Relaxed structures from a DFT study of B on Al's site next to interstitial H in AlN (P63mc)

They can include metastable forms and reference structures, such as a clean host or a free molecule. Learned potentials proposed many of the starting structures, and made any amorphous part.

A periodic cell (Al79BHN80, charge +1), relaxed in HSE06:
161
Lattice="-12.419 0 0 6.2095 -5.3776 9.9362 -1.5524 13.4439 0" pbc="T T T"
Al -6.196 1.798 0
Al -3.092 1.781 0.004
Al -7.757 4.49 0.001
Al -4.651 4.477 0.003
Al -12.431 7.19 0.011
Al -4.668 9.852 0.005
Al -1.568 9.92 0.035
Al -3.055 12.506 0.035
N -10.645 -0.766 1.797
N -7.71 -0.878 1.885
N -4.625 -0.895 1.896
N -3.059 1.745 1.906
N -9.276 1.835 1.885
N -6.183 1.799 1.896
N 0.015 1.78 1.896
N -10.873 4.498 1.897
N -7.75 4.492 1.897
N -4.64 4.469 1.898
N -1.55 4.484 1.897
N -9.32 7.175 1.898
N -6.209 7.16 1.895
N -3.103 7.18 1.896
N -0.029 7.23 1.912
N -4.69 9.84 1.905
N -10.88 9.879 1.895
N -7.772 9.86 1.897
N -1.409 -1.081 2.018
N -1.645 10.07 2.018
H -0.619 12.198 2.074
Al -1.499 0.849 2.511
Al -7.738 0.914 2.48
Al -4.641 0.896 2.492
Al -10.817 0.976 2.476
Al -9.305 3.616 2.485
Al -6.202 3.589 2.487
Al -3.088 3.564 2.486
Al 0 3.589 2.482
Al -10.883 6.297 2.484
Al -7.766 6.277 2.487
Al -4.658 6.263 2.486
Al -1.555 6.278 2.489
Al -6.237 8.944 2.489
Al -3.165 8.944 2.504
Al -9.325 8.963 2.482
Al -0.022 9.03 2.514
Al -4.692 11.608 2.507
Al -10.778 11.655 2.476
Al -7.74 11.652 2.483
B -2.046 11.364 2.71
N -0.1 -1.851 4.157
N -9.328 -1.797 4.362
N -6.222 -1.793 4.381
N -3.135 -1.803 4.389
N -7.765 0.899 4.38
N -4.661 0.895 4.388
N -1.55 0.886 4.388
N 1.545 0.889 4.362
N -9.319 3.586 4.384
N -6.214 3.584 4.383
N -3.103 3.577 4.382
N 0.001 3.582 4.38
N -7.767 6.273 4.386
N -4.66 6.264 4.384
N -1.553 6.272 4.384
N 1.547 6.278 4.382
N -3.13 8.945 4.386
N -9.326 8.963 4.378
N -6.226 8.956 4.387
N -0.008 8.97 4.393
Al 1.522 -0.913 4.887
Al -7.772 -0.89 4.969
Al -4.679 -0.893 4.98
Al -1.593 -0.896 4.951
Al -9.315 1.793 4.971
Al -6.213 1.797 4.977
Al -3.109 1.79 4.973
Al 0 1.795 4.969
Al -7.765 4.48 4.973
Al -4.66 4.47 4.97
Al -1.553 4.477 4.969
Al 1.551 4.485 4.973
Al -9.318 7.17 4.971
Al -6.213 7.163 4.97
Al -3.109 7.153 4.972
Al 0 7.166 4.973
Al -4.679 9.848 4.978
Al -1.573 9.824 4.952
Al -7.777 9.857 4.971
Al 1.553 9.856 4.976
N -0.001 -3.574 6.838
N -1.546 -0.906 6.836
N 1.523 -0.916 6.797
N -6.221 -3.584 6.87
N -3.102 -3.579 6.862
N 3.112 -3.59 6.872
N -7.774 -0.894 6.864
N -4.666 -0.892 6.873
N -6.216 1.802 6.878
N -3.106 1.787 6.868
N -0.001 1.79 6.86
N 3.098 1.793 6.87
N -7.765 4.484 6.874
N -4.661 4.473 6.87
N -1.552 4.478 6.866
N 1.554 4.483 6.877
N -9.309 7.168 6.872
N -6.199 7.173 6.87
N -3.091 7.172 6.861
N 0.01 7.17 6.872
Al -3.108 -1.786 7.446
Al 3.091 -1.795 7.437
Al -1.552 0.894 7.444
Al 1.546 0.883 7.433
Al -7.754 6.278 7.446
Al -4.639 6.269 7.434
Al -6.209 8.977 7.435
Al -3.103 8.965 7.443
Al 0.001 8.965 7.447
Al -6.22 -1.791 7.455
Al -0.006 -1.795 7.455
Al -7.766 0.899 7.456
Al -4.664 0.903 7.46
Al -6.22 3.594 7.473
Al -3.104 3.582 7.453
Al 0 3.582 7.452
Al 3.106 3.589 7.465
Al -1.542 6.27 7.45
Al 1.563 6.275 7.465
Al 3.107 8.951 7.473
N -1.537 -4.47 9.34
N 1.561 -4.479 9.346
N -4.637 -4.446 9.322
N -3.1 -1.77 9.34
N 0.004 -1.788 9.344
N 3.104 -1.801 9.342
N -1.554 0.898 9.341
N 1.556 0.888 9.337
N 0 3.58 9.349
N -4.615 6.276 9.322
N -1.527 6.273 9.347
N 4.672 -4.517 9.393
N -6.213 -1.791 9.353
N -4.67 0.913 9.359
N 4.656 0.901 9.355
N -6.237 3.618 9.394
N -3.108 3.587 9.352
N 3.116 3.603 9.38
N -7.717 6.299 9.35
N 1.584 6.274 9.379
Al -6.146 7.207 9.844
Al -6.196 -3.583 9.932
Al -3.084 -3.56 9.921
Al -4.66 -0.885 9.933
Al 4.654 -0.894 9.933
Al -3.106 1.795 9.935
Al 0 1.785 9.93
Al 3.104 1.794 9.93
Al -4.653 4.494 9.931
Al -1.552 4.48 9.933
Al -3.073 7.179 9.921
Al 0.018 7.173 9.931

A periodic cell (Al79BHN80, charge -1), relaxed in HSE06:
161
Lattice="-12.419 0 0 6.2095 -5.3776 9.9362 -1.5524 13.4439 0" pbc="T T T"
Al -12.424 1.793 0.001
Al -9.327 1.788 0.004
Al -6.221 1.795 0.008
Al -3.112 1.796 0
Al -10.856 4.468 0.02
Al -7.767 4.474 0.005
Al -12.408 7.167 0.002
Al -9.302 7.166 0.01
Al -10.86 9.865 0.012
Al -7.76 9.863 0.006
Al -12.42 12.555 0.009
Al -9.319 12.561 0.02
Al -6.213 12.551 0.007
Al -3.108 12.554 0.008
N -10.872 -0.911 1.885
N -7.774 -0.874 1.923
N -4.667 -0.891 1.904
N -1.562 -0.897 1.902
N -9.347 1.775 1.88
N -6.237 1.792 1.906
N -3.123 1.795 1.896
N -0.022 1.795 1.881
N -10.85 4.458 1.923
N -7.775 4.463 1.906
N -4.647 4.497 1.858
N -1.549 4.482 1.89
N -9.307 7.165 1.908
N -6.206 7.164 1.88
N -3.101 7.17 1.888
N 0.011 7.159 1.903
N -10.863 9.858 1.906
N -7.766 9.867 1.906
N -4.659 9.858 1.895
N -1.553 9.851 1.895
Al -10.892 0.885 2.547
Al -7.819 0.928 2.533
Al -4.68 0.906 2.496
Al -1.562 0.9 2.495
Al -9.313 3.522 2.533
Al -6.195 3.596 2.466
Al -3.107 3.59 2.474
Al -0.001 3.571 2.489
Al -10.855 6.252 2.494
Al -7.757 6.256 2.487
Al -4.653 6.275 2.477
Al -1.549 6.27 2.482
Al -9.315 8.958 2.492
Al -6.214 8.959 2.477
Al -3.105 8.962 2.481
Al 0.001 8.956 2.484
Al -10.88 11.658 2.495
Al -7.778 11.667 2.497
Al -4.667 11.655 2.488
Al -1.555 11.651 2.493
N 1.376 0.796 4.346
N -6.142 3.627 4.34
N -9.332 -1.803 4.386
N -6.252 -1.755 4.394
N -3.131 -1.791 4.383
N -0.034 -1.843 4.383
N -4.701 0.914 4.392
N -1.618 0.896 4.384
N -7.871 0.993 4.437
N -9.279 3.447 4.438
N -3.098 3.594 4.376
N -0.009 3.576 4.382
N -7.756 6.249 4.386
N 1.573 6.22 4.393
N -4.651 6.289 4.376
N -1.549 6.27 4.381
N 0.002 8.938 4.383
N -9.319 8.95 4.387
N -6.226 8.967 4.377
N -3.116 8.953 4.378
Al 1.518 -0.888 4.944
Al -0.012 1.761 4.944
Al -4.681 -0.878 4.971
Al -1.56 -0.897 4.957
Al -7.83 -0.832 4.976
Al -6.247 1.848 4.995
Al -3.136 1.799 4.972
Al -7.729 4.433 4.991
Al 1.579 4.391 4.976
Al -4.634 4.5 4.966
Al -1.543 4.474 4.968
Al -9.306 7.148 4.97
Al 0.017 7.141 4.967
Al -6.214 7.168 4.966
Al -3.1 7.17 4.968
Al -1.558 9.836 4.969
Al -7.78 9.879 4.964
Al -4.666 9.86 4.962
Al 1.546 9.856 4.967
B -8.68 2.159 5.23
H -7.699 2.725 5.683
N 3.168 1.829 6.718
N -6.215 -3.577 6.862
N -3.104 -3.585 6.859
N -0.001 -3.594 6.868
N 3.101 -3.589 6.865
N -7.767 -0.885 6.872
N -4.655 -0.896 6.869
N -1.553 -0.898 6.86
N 1.553 -0.91 6.856
N -6.162 1.792 6.912
N -3.099 1.797 6.875
N -0.009 1.802 6.856
N -7.737 4.525 6.906
N -4.644 4.492 6.87
N -1.549 4.486 6.87
N 1.561 4.472 6.874
N -9.312 7.174 6.868
N -6.202 7.181 6.864
N -3.1 7.172 6.865
N 0.004 7.163 6.868
Al 1.591 0.919 7.306
Al -6.212 -1.783 7.449
Al -3.103 -1.793 7.447
Al 0.002 -1.791 7.443
Al 3.1 -1.791 7.441
Al -7.743 0.909 7.445
Al -1.542 0.895 7.444
Al 0.002 3.581 7.447
Al 3.126 3.596 7.443
Al 1.558 6.268 7.45
Al -6.212 8.972 7.446
Al 3.101 8.966 7.45
Al -4.634 0.889 7.474
Al -6.192 3.595 7.474
Al -3.098 3.586 7.459
Al -7.755 6.298 7.466
Al -4.653 6.282 7.457
Al -1.552 6.275 7.458
Al -3.107 8.964 7.453
Al -0.002 8.959 7.453
N -4.666 -4.48 9.336
N -1.559 -4.479 9.347
N 4.649 -4.479 9.346
N -6.205 -1.787 9.348
N -3.104 -1.798 9.343
N 0 -1.791 9.346
N 3.11 -1.793 9.339
N -1.546 0.89 9.349
N 1.58 0.916 9.268
N 4.66 0.903 9.343
N -0.001 3.59 9.35
N 3.11 3.585 9.342
N 1.544 -4.48 9.352
N -4.642 0.885 9.374
N -6.199 3.589 9.368
N -3.101 3.585 9.359
N -7.764 6.284 9.359
N -4.654 6.279 9.355
N -1.558 6.28 9.359
N 1.55 6.276 9.352
Al 1.56 -0.876 9.891
Al 4.659 -0.895 9.929
Al 0.02 1.786 9.903
Al 3.108 1.793 9.926
Al 1.555 4.481 9.931
Al 4.661 4.487 9.935

A periodic cell (Al79BHN80, charge +1), relaxed in DD-r2SCAN (23.6% exact exchange):
161
Lattice="-12.3744 0 0 6.1872 -5.3583 9.9012 -1.5468 13.3956 0" pbc="T T T"
Al -6.174 1.791 0
Al -3.081 1.774 0.004
Al -7.729 4.473 0.001
Al -4.634 4.461 0.003
Al -12.386 7.163 0.011
Al -4.651 9.816 0.006
Al -1.562 9.884 0.034
Al -3.044 12.461 0.035
N -10.606 -0.763 1.789
N -7.684 -0.876 1.879
N -4.61 -0.892 1.889
N -3.049 1.739 1.899
N -9.243 1.827 1.878
N -6.161 1.792 1.889
N 0.015 1.774 1.889
N -10.834 4.481 1.89
N -7.723 4.475 1.89
N -4.624 4.453 1.891
N -1.544 4.467 1.89
N -9.287 7.149 1.891
N -6.187 7.134 1.888
N -3.093 7.153 1.889
N -0.029 7.203 1.905
N -10.841 9.844 1.888
N -7.744 9.825 1.891
N -4.672 9.805 1.898
N -1.407 -1.076 2.01
N -1.639 10.03 2.01
H -0.616 12.156 2.058
Al -1.494 0.846 2.502
Al -7.711 0.91 2.471
Al -4.625 0.892 2.483
Al -10.78 0.972 2.468
Al -9.272 3.602 2.476
Al -6.18 3.576 2.478
Al -3.077 3.551 2.477
Al 0 3.576 2.474
Al -4.641 6.24 2.477
Al -10.844 6.274 2.475
Al -7.738 6.254 2.478
Al -1.549 6.255 2.48
Al -9.291 8.93 2.473
Al -6.215 8.912 2.48
Al -3.154 8.91 2.495
Al -0.021 8.997 2.505
Al -10.741 11.612 2.468
Al -7.713 11.61 2.474
Al -4.676 11.567 2.498
B -2.038 11.323 2.701
N -0.098 -1.844 4.147
N -9.295 -1.791 4.346
N 1.54 0.886 4.346
N -6.199 -1.787 4.366
N -3.123 -1.797 4.373
N -7.737 0.896 4.364
N -4.644 0.891 4.372
N -1.544 0.883 4.372
N -9.285 3.573 4.368
N -6.191 3.571 4.367
N -3.092 3.564 4.366
N 0.001 3.569 4.365
N -4.644 6.242 4.368
N -1.547 6.249 4.368
N -7.739 6.25 4.37
N 1.541 6.255 4.366
N -9.292 8.93 4.363
N -6.204 8.924 4.371
N -3.119 8.913 4.37
N -0.008 8.937 4.377
Al -1.587 -0.892 4.934
Al 1.517 -0.91 4.87
Al -1.567 9.788 4.935
Al -7.744 -0.887 4.951
Al -4.662 -0.891 4.962
Al -9.281 1.787 4.954
Al -6.191 1.79 4.959
Al -3.097 1.783 4.955
Al 0 1.788 4.952
Al -7.737 4.464 4.956
Al -4.643 4.454 4.952
Al -1.547 4.461 4.951
Al 1.546 4.468 4.955
Al -9.285 7.144 4.953
Al -6.191 7.137 4.953
Al -3.098 7.127 4.954
Al 0 7.14 4.955
Al -7.749 9.822 4.953
Al -4.662 9.812 4.96
Al 1.547 9.821 4.959
N -6.198 -3.571 6.845
N -3.091 -3.567 6.837
N -0.001 -3.561 6.814
N 3.1 -3.577 6.847
N -7.746 -0.891 6.839
N -4.649 -0.889 6.848
N -1.54 -0.902 6.812
N 1.518 -0.912 6.774
N -3.095 1.78 6.843
N -0.001 1.783 6.836
N 3.087 1.786 6.845
N -7.737 4.468 6.849
N -4.644 4.457 6.845
N -1.546 4.461 6.841
N -9.276 7.143 6.847
N -6.177 7.147 6.845
N -3.08 7.146 6.837
N 0.009 7.144 6.847
N -6.193 1.795 6.854
N 1.548 4.467 6.852
Al -6.197 -1.784 7.429
Al -3.097 -1.78 7.42
Al -0.006 -1.789 7.429
Al 3.08 -1.788 7.411
Al -7.738 0.895 7.43
Al -4.648 0.899 7.434
Al -1.547 0.89 7.418
Al 1.54 0.88 7.407
Al -6.197 3.581 7.445
Al -3.093 3.568 7.427
Al 0 3.569 7.425
Al 3.095 3.575 7.438
Al -4.622 6.246 7.407
Al -1.537 6.247 7.424
Al -7.726 6.255 7.419
Al 1.557 6.252 7.439
Al -6.186 8.945 7.408
Al -3.092 8.933 7.417
Al 0.001 8.932 7.421
Al 3.096 8.919 7.446
N -1.531 -4.455 9.307
N 1.555 -4.464 9.313
N -4.621 -4.43 9.289
N -6.191 -1.785 9.319
N -3.089 -1.765 9.307
N 0.004 -1.782 9.311
N 3.093 -1.794 9.309
N -4.653 0.909 9.326
N -1.548 0.894 9.308
N 1.55 0.885 9.304
N 4.639 0.897 9.321
N -3.097 3.574 9.319
N 0 3.567 9.316
N 3.105 3.589 9.346
N -1.522 6.25 9.314
N -7.69 6.276 9.317
N -4.599 6.253 9.289
N 1.578 6.251 9.346
N 4.656 -4.5 9.359
N -6.214 3.604 9.36
Al -6.124 7.181 9.808
Al -6.173 -3.57 9.897
Al -3.073 -3.548 9.886
Al -4.643 -0.882 9.898
Al 4.638 -0.891 9.898
Al -3.095 1.788 9.9
Al 0 1.779 9.895
Al 3.093 1.787 9.895
Al -4.637 4.477 9.896
Al -1.547 4.464 9.898
Al 0.018 7.147 9.896
Al -3.063 7.153 9.886

A periodic cell (Al79BHN80, charge -1), relaxed in DD-r2SCAN (23.6% exact exchange):
161
Lattice="-12.3744 0 0 6.1872 -5.3583 9.9012 -1.5468 13.3956 0" pbc="T T T"
Al -12.379 1.787 0.003
Al -9.293 1.782 0.005
Al -6.198 1.789 0.008
Al -3.1 1.79 0.002
Al -10.817 4.453 0.02
Al -7.738 4.458 0.006
Al -12.363 7.142 0.004
Al -9.268 7.141 0.012
Al -10.82 9.83 0.014
Al -7.732 9.828 0.008
Al -1.542 9.83 0.001
Al -12.375 12.51 0.01
Al -9.285 12.516 0.02
Al -6.19 12.507 0.008
Al -3.096 12.509 0.009
N -10.833 -0.907 1.88
N -7.745 -0.871 1.916
N -4.65 -0.887 1.899
N -1.556 -0.893 1.897
N -9.312 1.77 1.874
N -6.213 1.787 1.9
N -3.112 1.789 1.891
N -0.021 1.789 1.875
N -10.811 4.444 1.916
N -7.746 4.448 1.899
N -4.63 4.481 1.853
N -1.543 4.467 1.885
N -9.273 7.139 1.902
N -6.183 7.139 1.876
N -3.089 7.145 1.883
N 0.011 7.134 1.898
N -10.823 9.823 1.901
N -7.738 9.832 1.901
N -4.642 9.824 1.89
N -1.547 9.817 1.89
Al -10.852 0.883 2.539
Al -7.79 0.925 2.524
Al -4.663 0.904 2.489
Al -1.556 0.898 2.487
Al -9.28 3.511 2.524
Al -6.172 3.584 2.459
Al -3.095 3.578 2.467
Al -0.001 3.559 2.482
Al -10.816 6.23 2.487
Al -7.729 6.234 2.48
Al -1.543 6.248 2.475
Al -4.636 6.254 2.47
Al -9.281 8.927 2.484
Al -6.191 8.928 2.47
Al -3.094 8.931 2.474
Al 0.002 8.925 2.477
Al -10.841 11.616 2.487
Al -7.75 11.626 2.49
Al -4.65 11.614 2.481
Al -1.549 11.61 2.485
N 1.371 0.794 4.331
N -6.119 3.615 4.326
N -9.297 -1.796 4.371
N -3.119 -1.784 4.369
N -0.032 -1.835 4.369
N -6.229 -1.749 4.379
N -4.683 0.911 4.378
N -1.61 0.894 4.37
N -7.839 0.986 4.42
N -9.247 3.441 4.42
N -3.086 3.582 4.362
N -0.008 3.564 4.368
N -7.728 6.227 4.373
N -1.543 6.248 4.367
N 1.567 6.199 4.379
N -4.633 6.267 4.362
N -9.284 8.918 4.373
N -6.202 8.935 4.363
N -3.104 8.922 4.364
N 0.003 8.907 4.369
Al -1.554 -0.892 4.941
Al 1.515 -0.883 4.929
Al -0.009 1.756 4.929
Al -4.617 4.485 4.949
Al -6.191 7.143 4.95
Al -7.751 9.843 4.948
Al -4.648 9.825 4.946
Al -4.664 -0.874 4.955
Al -7.801 -0.83 4.96
Al -6.225 1.843 4.98
Al -3.123 1.793 4.956
Al -7.7 4.416 4.976
Al 1.573 4.378 4.96
Al -1.537 4.459 4.952
Al -9.272 7.123 4.954
Al -3.088 7.145 4.952
Al 0.017 7.117 4.951
Al -1.552 9.803 4.953
Al 1.542 9.821 4.951
B -8.648 2.152 5.211
H -7.672 2.715 5.653
N 3.157 1.824 6.702
N -6.192 -3.564 6.839
N -3.093 -3.571 6.836
N -0.001 -3.58 6.845
N 3.091 -3.575 6.842
N -7.738 -0.881 6.849
N -4.638 -0.892 6.846
N -1.547 -0.894 6.838
N 1.548 -0.906 6.834
N -0.008 1.797 6.834
N -4.627 4.476 6.847
N -1.543 4.47 6.848
N -9.279 7.148 6.846
N -3.089 7.147 6.843
N 0.005 7.138 6.845
N -6.179 7.156 6.841
N -6.14 1.786 6.889
N -3.088 1.791 6.852
N -7.709 4.508 6.884
N 1.556 4.457 6.851
Al 1.585 0.916 7.284
Al -6.189 -1.776 7.424
Al -3.091 -1.786 7.423
Al 0.003 -1.784 7.418
Al 3.09 -1.784 7.416
Al -7.714 0.905 7.421
Al -4.618 0.887 7.449
Al -1.536 0.893 7.419
Al -3.087 3.574 7.434
Al 0.003 3.569 7.423
Al 3.115 3.585 7.42
Al 1.552 6.246 7.425
Al -7.726 6.275 7.441
Al -4.636 6.26 7.432
Al -1.546 6.253 7.433
Al -6.189 8.94 7.422
Al -3.095 8.932 7.428
Al -0.001 8.928 7.428
Al 3.09 8.934 7.425
Al -6.169 3.583 7.45
N 1.574 0.913 9.239
N -4.649 -4.464 9.305
N -1.553 -4.462 9.315
N 1.54 -4.463 9.32
N 4.633 -4.463 9.314
N -6.182 -1.781 9.316
N -3.092 -1.791 9.312
N 0 -1.784 9.314
N 3.1 -1.786 9.308
N -4.625 0.883 9.342
N -1.54 0.888 9.317
N 4.644 0.9 9.313
N -6.176 3.577 9.337
N -3.089 3.572 9.327
N 0 3.578 9.318
N 3.099 3.573 9.311
N -7.736 6.262 9.328
N -4.636 6.257 9.323
N -1.552 6.258 9.328
N 1.545 6.254 9.32
Al 1.555 -0.872 9.859
Al 4.643 -0.892 9.896
Al 0.019 1.78 9.871
Al 3.097 1.788 9.893
Al 1.549 4.466 9.898

A periodic cell (Al79BHN80, charge +1), relaxed in r2SCAN:
161
Lattice="-12.4284 0 0 6.2142 -5.3816 9.9578 -1.5535 13.4541 0" pbc="T T T"
Al -6.2 1.799 0.001
Al -3.094 1.782 0.005
Al -7.763 4.493 0.001
Al -4.654 4.48 0.003
Al -12.44 7.195 0.012
Al -9.323 7.178 0
Al -4.671 9.859 0.006
Al -1.569 9.926 0.034
Al -3.058 12.516 0.035
N -10.653 -0.767 1.799
N -7.717 -0.879 1.888
N -4.629 -0.896 1.899
N -3.062 1.747 1.909
N -9.284 1.835 1.888
N -6.188 1.8 1.899
N 0.015 1.781 1.899
N -10.881 4.5 1.9
N -7.756 4.495 1.899
N -4.644 4.473 1.901
N -1.551 4.487 1.9
N -9.327 7.18 1.9
N -6.214 7.165 1.898
N -3.106 7.185 1.899
N -0.028 7.234 1.914
N -4.693 9.848 1.908
N -10.888 9.886 1.898
N -7.777 9.867 1.9
N -1.412 -1.079 2.02
N -1.645 10.074 2.02
H -0.62 12.206 2.08
Al -7.744 0.914 2.486
Al -4.645 0.896 2.498
Al -1.501 0.851 2.517
Al -10.827 0.976 2.483
Al -9.312 3.618 2.491
Al -6.207 3.591 2.493
Al -3.091 3.567 2.492
Al 0 3.592 2.489
Al -10.891 6.301 2.49
Al -7.772 6.281 2.493
Al -4.662 6.267 2.492
Al -1.556 6.283 2.495
Al -9.332 8.969 2.488
Al -6.242 8.951 2.495
Al -3.167 8.95 2.51
Al -0.02 9.036 2.52
Al -4.696 11.617 2.513
Al -10.787 11.662 2.483
Al -7.746 11.661 2.49
B -2.044 11.375 2.715
N -0.099 -1.852 4.169
N -9.335 -1.799 4.37
N -6.226 -1.794 4.39
N -3.137 -1.805 4.397
N -7.771 0.9 4.388
N -4.664 0.895 4.396
N -1.551 0.887 4.397
N 1.546 0.89 4.37
N -9.326 3.589 4.392
N -6.218 3.587 4.391
N -3.106 3.58 4.39
N 0.001 3.585 4.389
N -7.773 6.277 4.394
N -4.664 6.269 4.392
N -1.554 6.276 4.392
N 1.548 6.282 4.39
N -9.333 8.969 4.387
N -6.231 8.963 4.395
N -3.133 8.952 4.394
N -0.008 8.976 4.401
Al 1.523 -0.914 4.899
Al -7.778 -0.891 4.98
Al -4.683 -0.894 4.992
Al -1.594 -0.896 4.963
Al -9.322 1.795 4.983
Al -6.218 1.798 4.988
Al -3.111 1.792 4.984
Al 0 1.796 4.981
Al -7.77 4.483 4.985
Al -4.663 4.474 4.981
Al -1.554 4.48 4.981
Al 1.552 4.488 4.984
Al -9.325 7.175 4.982
Al -6.218 7.168 4.982
Al -3.112 7.158 4.983
Al 0 7.171 4.985
Al -1.573 9.83 4.964
Al -7.783 9.865 4.983
Al -4.683 9.855 4.989
Al 1.554 9.864 4.988
N 1.525 -0.916 6.812
N -6.225 -3.587 6.884
N -3.104 -3.582 6.876
N -0.001 -3.577 6.852
N 3.114 -3.593 6.886
N -7.78 -0.895 6.877
N -4.67 -0.893 6.886
N -1.547 -0.906 6.85
N -6.22 1.803 6.892
N -3.109 1.788 6.881
N -0.001 1.791 6.874
N 3.101 1.794 6.883
N -7.771 4.487 6.887
N -4.664 4.476 6.884
N -1.553 4.481 6.88
N 1.555 4.486 6.89
N -9.316 7.174 6.885
N -6.204 7.178 6.883
N -3.094 7.177 6.875
N 0.009 7.175 6.885
Al 1.547 0.884 7.45
Al -6.224 -1.792 7.472
Al -3.111 -1.788 7.463
Al -0.006 -1.796 7.471
Al 3.094 -1.796 7.454
Al -7.772 0.899 7.473
Al -4.668 0.903 7.477
Al -1.554 0.894 7.461
Al -6.224 3.597 7.489
Al -3.107 3.584 7.47
Al 0 3.585 7.469
Al 3.108 3.591 7.481
Al -7.76 6.282 7.463
Al -4.643 6.274 7.451
Al -1.544 6.275 7.468
Al 1.564 6.279 7.482
Al -6.213 8.983 7.452
Al -3.106 8.972 7.46
Al 0.001 8.971 7.464
Al 3.11 8.958 7.489
N -4.641 -4.45 9.341
N -4.62 6.281 9.342
N -1.538 -4.474 9.359
N 1.562 -4.483 9.365
N 4.676 -4.52 9.411
N -6.218 -1.793 9.372
N -3.102 -1.773 9.359
N 0.004 -1.79 9.362
N 3.107 -1.802 9.361
N -4.674 0.913 9.378
N -1.555 0.898 9.36
N 1.557 0.889 9.356
N 4.659 0.901 9.373
N -6.241 3.619 9.412
N -3.111 3.59 9.371
N 0 3.583 9.369
N 3.118 3.605 9.398
N -7.724 6.303 9.37
N -1.529 6.277 9.367
N 1.584 6.279 9.397
Al -3.087 -3.563 9.943
Al -6.152 7.211 9.867
Al -3.076 7.184 9.943
Al -6.201 -3.586 9.954
Al -4.664 -0.886 9.956
Al 4.658 -0.895 9.956
Al 0 1.787 9.952
Al 3.107 1.795 9.952
Al -4.657 4.497 9.954
Al -1.553 4.483 9.956
Al 0.018 7.178 9.954

A periodic cell (Al79BHN80, charge -1), relaxed in r2SCAN:
161
Lattice="-12.4284 0 0 6.2142 -5.3816 9.9578 -1.5535 13.4541 0" pbc="T T T"
Al -12.433 1.795 0.004
Al -9.333 1.79 0.006
Al -6.224 1.797 0.01
Al -3.113 1.798 0.003
Al -10.864 4.473 0.021
Al -7.772 4.478 0.007
Al -12.417 7.173 0.005
Al -9.308 7.172 0.013
Al -10.867 9.873 0.015
Al -7.766 9.871 0.009
Al -1.549 9.873 0.002
Al -12.429 12.565 0.011
Al -9.325 12.571 0.021
Al -6.217 12.562 0.009
Al -3.109 12.564 0.01
N -10.88 -0.911 1.89
N -7.779 -0.875 1.926
N -4.67 -0.891 1.909
N -1.562 -0.897 1.907
N -9.353 1.777 1.885
N -6.24 1.794 1.91
N -3.125 1.797 1.901
N -0.021 1.797 1.885
N -10.859 4.463 1.926
N -7.78 4.468 1.909
N -4.65 4.501 1.863
N -1.55 4.486 1.895
N -9.314 7.171 1.912
N -6.21 7.17 1.886
N -3.103 7.176 1.893
N 0.011 7.165 1.908
N -10.871 9.865 1.911
N -7.771 9.875 1.91
N -4.663 9.867 1.9
N -1.554 9.86 1.9
Al -7.824 0.928 2.538
Al -4.683 0.908 2.504
Al -1.563 0.902 2.502
Al -9.32 3.526 2.539
Al -6.199 3.599 2.474
Al -3.109 3.593 2.482
Al -0.001 3.574 2.497
Al -10.863 6.257 2.502
Al -7.762 6.261 2.496
Al -4.656 6.281 2.485
Al -1.549 6.275 2.49
Al -9.321 8.966 2.499
Al -6.218 8.967 2.486
Al -3.107 8.969 2.49
Al 0.002 8.964 2.492
Al -10.888 11.667 2.502
Al -7.784 11.676 2.505
Al -4.67 11.664 2.496
Al -1.555 11.661 2.501
Al -10.9 0.887 2.554
N -6.146 3.631 4.349
N -9.338 -1.804 4.395
N -6.256 -1.757 4.403
N -3.133 -1.792 4.393
N -0.032 -1.843 4.393
N 1.378 0.798 4.354
N -4.703 0.915 4.402
N -1.617 0.898 4.394
N -7.874 0.989 4.443
N -9.289 3.456 4.444
N -3.1 3.597 4.386
N -0.008 3.579 4.392
N 1.574 6.227 4.403
N -7.762 6.254 4.397
N -4.654 6.295 4.386
N -1.55 6.276 4.391
N 0.003 8.946 4.393
N -9.325 8.957 4.397
N -6.229 8.975 4.388
N -3.117 8.961 4.388
Al -4.684 -0.878 4.984
Al -1.561 -0.896 4.97
Al 1.521 -0.886 4.958
Al -7.834 -0.834 4.989
Al -3.137 1.801 4.985
Al -0.009 1.763 4.957
Al -6.252 1.85 5.009
Al -7.734 4.436 5.005
Al 1.579 4.397 4.989
Al -4.637 4.504 4.978
Al -1.544 4.478 4.981
Al 0.017 7.148 4.98
Al -9.313 7.154 4.984
Al -6.218 7.174 4.979
Al -3.102 7.176 4.981
Al -1.559 9.846 4.982
Al -7.785 9.886 4.977
Al -4.669 9.868 4.976
Al 1.548 9.864 4.98
B -8.687 2.16 5.24
H -7.706 2.726 5.683
N 3.17 1.831 6.739
N -6.219 -3.579 6.877
N -3.106 -3.587 6.875
N 0 -3.596 6.883
N 3.104 -3.59 6.88
N -7.772 -0.885 6.887
N -4.658 -0.896 6.884
N -1.553 -0.898 6.876
N 1.555 -0.909 6.872
N -6.166 1.794 6.928
N -3.101 1.799 6.891
N -0.007 1.804 6.872
N -7.743 4.528 6.922
N -4.647 4.495 6.885
N -1.55 4.49 6.886
N 1.563 4.477 6.889
N -9.319 7.18 6.884
N -6.206 7.187 6.88
N -3.102 7.178 6.881
N 0.005 7.169 6.883
Al 1.592 0.92 7.328
Al -6.216 -1.784 7.467
Al -3.104 -1.793 7.466
Al 0.003 -1.792 7.461
Al 3.103 -1.791 7.46
Al -7.748 0.909 7.465
Al -4.638 0.891 7.492
Al -1.542 0.897 7.463
Al -6.196 3.599 7.493
Al -3.1 3.59 7.477
Al 0.003 3.584 7.466
Al 3.128 3.601 7.464
Al -7.76 6.303 7.485
Al -4.656 6.287 7.476
Al -1.552 6.28 7.476
Al 1.559 6.273 7.469
Al -6.216 8.979 7.465
Al -3.109 8.971 7.472
Al -0.001 8.967 7.471
Al 3.104 8.974 7.469
N 1.581 0.917 9.292
N -4.669 -4.483 9.357
N -1.56 -4.482 9.367
N 1.546 -4.483 9.372
N 4.653 -4.482 9.366
N -6.209 -1.788 9.368
N -3.106 -1.798 9.364
N 0 -1.791 9.367
N 3.113 -1.794 9.36
N -4.646 0.887 9.394
N -1.546 0.892 9.369
N 4.665 0.904 9.365
N -6.203 3.592 9.389
N -3.103 3.588 9.379
N 0 3.593 9.37
N 3.113 3.588 9.364
N -7.77 6.29 9.38
N -4.657 6.284 9.375
N -1.559 6.285 9.38
N 1.552 6.281 9.373
Al 1.562 -0.876 9.916
Al 0.019 1.788 9.928
Al 4.663 -0.896 9.953
Al 3.11 1.795 9.95
Al 1.556 4.485 9.956
